Relaxed structures: Pm-3m AuZn(110) on P-4m2 CdZnTe2(100) [zincblende (110)]

2 cells of AuZn(110) on 1 of CdZnTe2(100), with [1-10] along [010]; the film is strained by +1.6% and −0.2% in the plane and −0.7% along its normal. The learned potential PET-MAD placed the film on the substrate, for up to three pairs of terminations. DFT then relaxed up to 6 Å on each side of the interface, with the rest of the substrate held and the rest of the film rigid, and the same atoms of each slab alone.

The interface (12 Au, 5 Cd, 10 Te and 17 Zn atoms), relaxed in r2SCAN+rVV10:
44
Lattice="4.4305 0 0 0 6.3806 0 0 0 48" pbc="T T F"
Te 4.429 1.645 7.193
Zn 2.212 2.778 7.982
Cd 0.002 0.088 9.537
Te 2.215 4.718 9.707
Te 0 1.727 11.862
Zn 2.215 3.19 11.862
Cd 0 0 14.077
Te 2.215 4.653 14.077
Te 0 1.727 16.292
Zn 2.215 3.19 16.292
Cd 0 0 18.507
Te 2.215 4.653 18.507
Te 0 1.727 20.723
Zn 2.215 3.19 20.723
Te 2.205 4.684 22.894
Cd 4.42 0.023 22.97
Zn 2.195 3.196 25.065
Te 4.409 1.75 25.188
Te 2.187 4.752 27.187
Cd 4.404 0.253 27.566
Zn 2.086 3.518 29.588
Zn 2.091 0.531 29.822
Au 4.302 2.011 29.77
Au 4.312 5.213 30.028
Au 2.114 2.066 32.016
Zn 4.327 3.563 32.014
Au 2.11 5.226 31.96
Zn 4.326 0.487 32.1
Zn 2.145 0.422 34.191
Au 4.36 2.071 34.246
Zn 2.145 3.667 34.193
Au 4.362 5.218 34.194
Zn 4.368 0.451 36.396
Au 2.153 2.046 36.396
Zn 4.368 3.641 36.396
Au 2.153 5.236 36.396
Zn 2.151 0.451 38.59
Au 4.366 2.047 38.559
Zn 2.151 3.642 38.59
Au 4.366 5.237 38.559
Au 2.148 2.044 40.747
Au 2.148 5.234 40.747
Zn 4.364 0.449 40.839
Zn 4.364 3.639 40.839

The strained slab of Pm-3m AuZn(110) alone (12 Au and 12 Zn atoms), relaxed in r2SCAN+rVV10:
24
Lattice="4.4305 0 0 0 6.3806 0 0 0 25.6" pbc="T T F"
Zn 2.16 0.444 7.268
Au 4.372 2.039 7.342
Zn 2.16 3.631 7.265
Au 4.38 5.226 7.344
Zn 4.383 0.443 9.483
Au 2.166 2.037 9.539
Zn 4.383 3.631 9.486
Au 2.17 5.226 9.535
Zn 2.177 0.441 11.718
Au 4.389 2.035 11.693
Zn 2.177 3.633 11.718
Au 4.392 5.227 11.691
Zn 4.376 0.442 13.891
Au 2.16 2.037 13.891
Zn 4.376 3.632 13.891
Au 2.16 5.227 13.891
Zn 2.158 0.442 16.085
Au 4.373 2.038 16.053
Zn 2.158 3.632 16.085
Au 4.373 5.228 16.053
Au 2.156 2.035 18.242
Au 2.156 5.225 18.242
Zn 4.371 0.439 18.333
Zn 4.371 3.63 18.333

The interface (12 Au, 5 Cd, 10 Te and 17 Zn atoms), relaxed in r2SCAN+rVV10:
44
Lattice="4.4305 0 0 0 6.3806 0 0 0 48" pbc="T T F"
Te 2.211 4.465 7.34
Cd 4.427 5.92 8.059
Zn 2.213 3.23 9.646
Te 4.428 1.747 9.705
Cd 0 0 11.909
Te 2.215 4.653 11.909
Te 0 1.727 14.124
Zn 2.215 3.19 14.124
Cd 0 0 16.339
Te 2.215 4.653 16.339
Te 0 1.727 18.555
Zn 2.215 3.19 18.555
Cd 0 0 20.77
Te 2.215 4.653 20.77
Te 0.006 1.741 22.965
Zn 2.22 3.192 22.989
Cd 0.014 6.348 25.13
Te 2.231 4.657 25.201
Te 0.004 1.773 27.276
Zn 2.199 3.45 27.566
Zn 0.441 0.354 29.545
Au 2.645 5.216 29.499
Zn 0.43 3.825 29.712
Au 2.635 2.123 29.861
Zn 2.539 0.414 31.795
Au 0.349 2.092 31.825
Zn 2.545 3.74 31.942
Au 0.31 5.317 31.924
Au 2.464 2.08 34.035
Zn 0.255 0.555 34.067
Zn 0.253 3.663 34.066
Au 2.482 5.336 34.084
Zn 2.514 0.514 36.253
Au 0.299 2.109 36.253
Zn 2.514 3.705 36.253
Au 0.299 5.3 36.253
Zn 0.297 0.515 38.447
Au 2.512 2.11 38.415
Zn 0.297 3.705 38.447
Au 2.512 5.3 38.415
Au 0.295 2.107 40.604
Au 0.295 5.298 40.604
Zn 2.51 0.512 40.696
Zn 2.51 3.702 40.696
